Relaxed structures from a DFT study of the reaction H* + H* → H2(g) (recombinative desorption) at an adatom and the nearest rest atom (Si-H and Si-H) on otherwise clean Si(111)-2×2 with adatoms

They can include metastable forms and reference structures, such as a clean host or a free molecule. Learned potentials proposed many of the starting structures, and made any amorphous part.

A slab (H14Si99), relaxed in r2SCAN+rVV10 with the first 36 atoms held:
113
Lattice="13.3149 0 0 6.6575 11.5311 0 0 0 27.5" pbc="T T F"
H 0 0 6
H 6.657 0 6
H 3.329 1.922 6
H 9.986 1.922 6
H 6.658 3.844 6
H 13.315 3.844 6
H 3.329 5.766 6
H 9.986 5.766 6
H 6.657 7.687 6
H 13.315 7.687 6
H 9.986 9.609 6
H 16.644 9.609 6
Si 0 0 7.49
Si 6.657 0 7.49
Si 3.329 1.922 7.49
Si 9.986 1.922 7.49
Si 6.658 3.844 7.49
Si 13.315 3.844 7.49
Si 3.329 5.766 7.49
Si 9.986 5.766 7.49
Si 6.657 7.687 7.49
Si 13.315 7.687 7.49
Si 9.986 9.609 7.49
Si 16.644 9.609 7.49
Si 2.219 0 8.275
Si 8.877 0 8.275
Si 5.548 1.922 8.275
Si 12.205 1.922 8.275
Si 2.219 3.844 8.275
Si 8.877 3.844 8.275
Si 5.548 5.766 8.275
Si 12.205 5.766 8.275
Si 8.877 7.687 8.275
Si 15.534 7.687 8.275
Si 5.548 9.609 8.275
Si 12.205 9.609 8.275
Si 2.214 0.005 10.64
Si 5.543 1.922 10.584
Si 12.209 1.922 10.636
Si 8.876 3.849 10.636
Si 15.528 3.839 10.64
Si 5.555 5.768 10.64
Si 12.208 5.77 10.584
Si 8.874 7.683 10.64
Si 15.531 7.692 10.64
Si 5.55 9.605 10.584
Si 12.213 9.607 10.64
Si 15.534 11.525 10.636
Si 4.45 0.019 11.394
Si 7.733 1.922 11.382
Si 4.45 3.824 11.394
Si 11.115 3.875 11.389
Si 14.399 5.766 11.402
Si 4.45 7.709 11.401
Si 11.108 7.665 11.401
Si 7.742 9.609 11.402
Si 17.772 11.5 11.389
Si 14.42 1.922 11.458
Si 7.769 5.765 11.459
Si 14.426 9.61 11.459
Si 7.71 1.922 13.722
Si 4.48 3.788 13.749
Si 11.132 3.907 13.73
Si 17.79 11.468 13.731
Si 4.48 0.056 13.75
Si 14.405 1.922 13.835
Si 7.776 5.775 13.836
Si 14.342 5.758 13.759
Si 11.13 7.612 13.758
Si 17.787 7.763 13.758
Si 7.684 9.617 13.759
Si 14.434 9.601 13.837
Si 9.994 1.922 14.156
Si 16.64 5.771 14.18
Si 9.982 9.603 14.181
Si 3.312 1.922 14.617
Si 6.676 3.849 14.634
Si 13.333 11.526 14.634
Si 13.307 0.009 14.677
Si 13.307 3.835 14.676
Si 9.982 5.754 14.675
Si 6.659 7.683 14.662
Si 13.317 7.693 14.663
Si 16.64 9.621 14.675
Si 9.988 1.925 16.389
Si 16.629 5.781 16.457
Si 9.973 9.602 16.458
Si 6.688 0.019 17.033
Si 3.338 1.924 17.011
Si 6.687 3.826 17.033
Si 13.199 3.94 17.085
Si 10.124 5.738 17.082
Si 13.24 7.551 17.07
Si 6.584 7.827 17.069
Si 16.781 9.642 17.083
Si 19.855 11.437 17.086
Si 9.015 0.179 17.65
Si 11.992 1.923 17.648
Si 9.014 3.668 17.65
Si 15.549 3.971 17.59
Si 5.425 5.788 17.588
Si 15.588 7.615 17.579
Si 8.931 7.763 17.579
Si 12.082 9.589 17.59
Si 8.89 11.408 17.591
Si 5.548 1.923 17.768
Si 12.2 5.763 18.185
Si 18.858 9.613 18.185
Si 16.634 5.78 18.866
Si 9.975 9.596 18.866
Si 9.993 1.925 19.067
H 5.533 1.923 19.263
H 9.978 1.917 20.564
